Relaxed crystal structures

CsSmCdTe3 (Cmcm), relaxed in PBE:
{"group": "Cmcm", "cell": {"a": 4.601, "b": 17.398, "c": 12.021}, "sites": [["Cs", "4c", 0, 0.249, 0.25], ["Sm", "4a", 0, 0, 0], ["Cd", "4c", 0, 0.5354, 0.25], ["Te", "4c", 0, 0.9339, 0.25], ["Te", "8f", 0, 0.3789, 0.5508]]}

Cs2CdTe2 (Ibam), relaxed in PBE:
{"group": "Ibam", "cell": {"a": 8.073, "b": 15.562, "c": 7.568}, "sites": [["Cs", "8j", 0.1793, 0.3573, 0], ["Cd", "4a", 0, 0, 0.25], ["Te", "8j", 0.1885, 0.1032, 0]]}

Cs2SiAs2 (Ibam), relaxed in PBE:
{"group": "Ibam", "cell": {"a": 7.795, "b": 14.7, "c": 6.509}, "sites": [["Cs", "8j", 0.1722, 0.3561, 0], ["Si", "4a", 0, 0, 0.25], ["As", "8j", 0.1509, 0.0914, 0]]}

CsMgAs (P4/nmm), relaxed in PBE:
{"group": "P4/nmm", "origin": 2, "cell": {"a": 4.666, "c": 8.917}, "sites": [["Cs", "2c", 0.25, 0.25, 0.6555], ["Mg", "2a", 0.75, 0.25, 0], ["As", "2c", 0.25, 0.25, 0.1645]]}

CsCaAs (P4/nmm), relaxed in PBE:
{"group": "P4/nmm", "origin": 2, "cell": {"a": 5.213, "c": 8.352}, "sites": [["Cs", "2c", 0.25, 0.25, 0.6297], ["Ca", "2a", 0.75, 0.25, 0], ["As", "2c", 0.25, 0.25, 0.176]]}

CsCaSb (P4/nmm), relaxed in PBE:
{"group": "P4/nmm", "origin": 2, "cell": {"a": 5.466, "c": 8.872}, "sites": [["Cs", "2c", 0.25, 0.25, 0.6369], ["Ca", "2a", 0.75, 0.25, 0], ["Sb", "2c", 0.25, 0.25, 0.1856]]}

Cs2NaGaAs2 (Ibam), relaxed in PBE:
{"group": "Ibam", "cell": {"a": 7.021, "b": 16.682, "c": 6.761}, "sites": [["Cs", "8j", 0.2392, 0.331, 0], ["Ga", "4a", 0, 0, 0.25], ["Na", "4b", 0.5, 0, 0.25], ["As", "8j", 0.2006, 0.0824, 0]]}

Cs2NaAlSb2 (Ibam), relaxed in PBE:
{"group": "Ibam", "cell": {"a": 7.44, "b": 17.261, "c": 7.182}, "sites": [["Cs", "8j", 0.2341, 0.3305, 0], ["Al", "4a", 0, 0, 0.25], ["Na", "4b", 0.5, 0, 0.25], ["Sb", "8j", 0.2033, 0.0866, 0]]}

Cs2LiAlSb2 (Ibam), relaxed in PBE:
{"group": "Ibam", "cell": {"a": 7.03, "b": 17.609, "c": 6.969}, "sites": [["Cs", "8j", 0.2328, 0.3312, 0], ["Al", "4a", 0, 0, 0.25], ["Li", "4b", 0.5, 0, 0.25], ["Sb", "8j", 0.2243, 0.083, 0]]}

Cs2NaAlAs2 (Ibam), relaxed in PBE:
{"group": "Ibam", "cell": {"a": 6.997, "b": 16.787, "c": 6.65}, "sites": [["Cs", "8j", 0.2355, 0.3292, 0], ["Al", "4a", 0, 0, 0.25], ["Na", "4b", 0.5, 0, 0.25], ["As", "8j", 0.1991, 0.0818, 0]]}

Cs2HgTe2 (Ibam), relaxed in PBE:
{"group": "Ibam", "cell": {"a": 8.006, "b": 15.565, "c": 7.721}, "sites": [["Cs", "8j", 0.1857, 0.3591, 0], ["Hg", "4a", 0, 0, 0.25], ["Te", "8j", 0.1886, 0.1037, 0]]}

CsAuTe (Pmma), relaxed in PBE:
{"group": "Pmma", "cell": {"a": 6.396, "b": 5.493, "c": 7.344}, "sites": [["Cs", "2f", 0.25, 0.5, 0.7156], ["Au", "2a", 0, 0, 0], ["Te", "2e", 0.25, 0, 0.2847]]}
